NaAgCd2In2S6 (Pm)

NaAgCd2In2S6 was built from AgCdInS3 (Cm; itself a constructed crystal) by making a 1 + 1 superlattice of Ag and Na (010) planes (on the ordered crystal's own axes).

Structure relaxed by HSE06 in the program VASP. Relaxed separately: r2SCAN (VASP) and the machine-learned potential PET-OMat-S.

Computing times, on virtual CPUs of a shared Intel Xeon server
Method | k-points | One run
HSE06 (VASP) | 3×2×1 | not given
r2SCAN (VASP) | 6×4×2 | not given
LAK (VASP) | 6×4×2 | not given
TASK (GPAW) | 6×4×2 | 2.2 min on 6 CPUs
TPSSh (VASP) | 3×2×1 | not given
PET-OMat-S | n/a | under 1 s on 1 CPU
One run is the wall time to compute the 12-atom cell from scratch, at fixed geometry with those k-points, plus any analysis of its bands, orbitals and charges, which differs between methods. Semilocal runs correct the energies, forces and stresses of HSE06 (VASP) for a coarse k-mesh, and a single run's time leaves them out.

The formation energy's elemental references include the S8 molecule. The HSE06 k-mesh is coarse, which can put its gap about 0.1 eV off.

data_NaAgCd2In2S6
_symmetry_space_group_name_H-M 'Pm'
_symmetry_Int_Tables_number 6
_cell_length_a 6.009
_cell_length_b 4.101
_cell_length_c 12.534
_cell_angle_alpha 90
_cell_angle_beta 90.02
_cell_angle_gamma 90
loop_
_atom_site_label
_atom_site_fract_x
_atom_site_fract_y
_atom_site_fract_z
S1 0.2744 0 0.1781
S2 0.7743 0.5 0.6668
S3 0.2498 0 0.5008
S4 0.7228 0.5 0.0033
S5 0.2587 0 0.8194
S6 0.7526 0.5 0.3301
Na1 0.0075 0 0.9997
Ag1 0.5061 0.5 0.5005
Cd1 0.0037 0 0.3392
Cd2 0.5072 0.5 0.8318
In1 0.0215 0 0.6598
In2 0.5172 0.5 0.1685

Property | HSE06 | r2SCAN | PET-OMat-S
Band gap (eV) | 1.48 | 0.76 | n/a
Formation energy (eV/atom) | −0.737 | −0.794 | −0.639
Volume per atom (Å³) | 25.74 | 25.59 | 26.33
Bulk modulus (GPa) | n/a | n/a | 45

In HSE06 the gap is direct in this ordered cell; the valence edge is mainly S p and Ag d. PBEsol in the program VASP disagrees on the band gap, giving 0.29 eV. Local-orbital LDA in the program SIESTA disagrees on the band gap, giving 0.32 eV.

At 0 K, PET-OMat-S finds no imaginary vibration in a supercell of 48 atoms.